Relaxed structures from a DFT study of the aqueous cleavage of the Si-N bond of Si(NH2)3-NHCH3 (a cluster model of SiCN) by OH⁻; 3 further explicit waters

They can include metastable forms and fragments. Learned potentials proposed many of the starting structures.

The reactants' complex (1 C, 17 H, 4 N, 4 O and 1 Si atoms, charge -1, singlet), relaxed in B3LYP-D4 in a continuum of water:
27
pbc="F F F"
C 0.385 1.533 1.665
N -0.348 0.423 1.069
Si 0.149 -1.213 1.003
N -1.219 -1.992 0.265
N 1.474 -1.652 -0.031
N 0.691 -1.594 2.586
O -0.305 1.471 -2.379
O -1.403 -0.95 -2.449
O 2.113 0.747 -1.566
O -1.92 2.733 -0.798
H -0.304 2.297 2.062
H 1.065 2.035 0.951
H 0.998 1.175 2.505
H -0.979 0.735 0.333
H -2.135 -1.808 0.674
H -1.138 -2.992 0.08
H 1.286 -2.228 -0.851
H 2.358 -1.93 0.391
H 1.188 -2.461 2.772
H 0.165 -1.291 3.402
H -0.287 1.868 -3.262
H -0.99 -0.031 -2.429
H -1.344 -1.283 -1.524
H 1.205 1.042 -1.891
H 1.925 -0.049 -1.017
H -1.266 2.262 -1.43
H -1.361 3.154 -0.13

The products' complex (1 C, 17 H, 4 N, 4 O and 1 Si atoms, charge -1, singlet), relaxed in B3LYP-D4 in a continuum of water:
27
pbc="F F F"
C 0.745 -2.627 -2.317
N -0.604 -2.412 -1.789
Si -0.092 0.177 1.132
N -0.668 -1.464 1.241
N 1.532 -0.023 0.559
N 0.177 1.019 2.655
O -1.614 0.149 -2.218
O 1.286 3.491 1.835
O -1.141 1.036 0.278
O -0.386 3.412 -0.437
H 1.349 -1.717 -2.176
H 0.699 -2.824 -3.4
H 1.286 -3.468 -1.843
H -0.576 -2.263 -0.771
H -1.667 -1.593 1.394
H -0.155 -2.11 1.84
H -1.187 -3.234 -1.953
H 1.687 -0.598 -0.266
H -0.671 1.314 3.142
H 0.775 0.541 3.331
H -1.292 -0.795 -2.166
H 0.948 2.626 2.194
H 0.751 3.604 1.019
H -1.447 0.495 -1.294
H 2.138 0.794 0.526
H -1.162 3.985 -0.359
H -0.708 2.483 -0.157

An intermediate (1 C, 17 H, 4 N, 4 O and 1 Si atoms, charge -1, singlet), relaxed in B3LYP-D4 in a continuum of water:
27
pbc="F F F"
C 2.112 1.297 0.57
N 0.669 1.048 0.574
Si -0.039 -0.67 0.943
N 0.695 -1.312 -0.556
N -1.688 0.018 0.805
N 0.801 -0.802 2.473
O -0.778 -2.298 1.284
O -2.973 -0.766 -1.534
O -0.205 2.051 -1.708
O -0.522 -0.44 -2.884
H 2.615 0.668 -0.182
H 2.336 2.346 0.303
H 2.607 1.094 1.54
H 0.254 1.702 1.242
H 1.562 -0.865 -0.851
H 0.857 -2.318 -0.545
H -1.774 1.033 0.832
H -2.356 -0.376 1.465
H 1.268 -0.014 2.908
H 0.584 -1.533 3.144
H -1.369 -2.574 0.571
H -2.531 -0.481 -0.679
H -2.228 -0.703 -2.171
H 0.138 1.634 -0.803
H 0.519 2.612 -2.02
H -0.436 0.515 -2.653
H -0.12 -0.865 -2.066

An intermediate (1 C, 17 H, 4 N, 4 O and 1 Si atoms, charge -1, singlet), relaxed in B3LYP-D4 in a continuum of water:
27
pbc="F F F"
C 2.206 1.268 0.378
N 0.75 1.071 0.518
Si -0.046 -0.781 0.995
N 0.725 -1.391 -0.472
N -1.628 -0.015 0.77
N 0.822 -0.696 2.496
O -0.755 -2.328 1.436
O -2.818 -0.788 -1.663
O -0.273 2.163 -1.892
O -0.346 -0.243 -2.851
H 2.575 0.733 -0.507
H 2.447 2.335 0.251
H 2.735 0.888 1.262
H 0.42 1.698 1.258
H 1.639 -1.016 -0.716
H 0.789 -2.407 -0.514
H -1.698 1.001 0.736
H -2.339 -0.358 1.416
H 1.24 0.153 2.861
H 0.596 -1.348 3.241
H -1.347 -2.685 0.76
H -2.436 -0.532 -0.778
H -2.046 -0.637 -2.256
H 0.296 1.435 -0.359
H -1.18 2.485 -1.787
H -0.336 0.728 -2.518
H 0.009 -0.735 -2.066
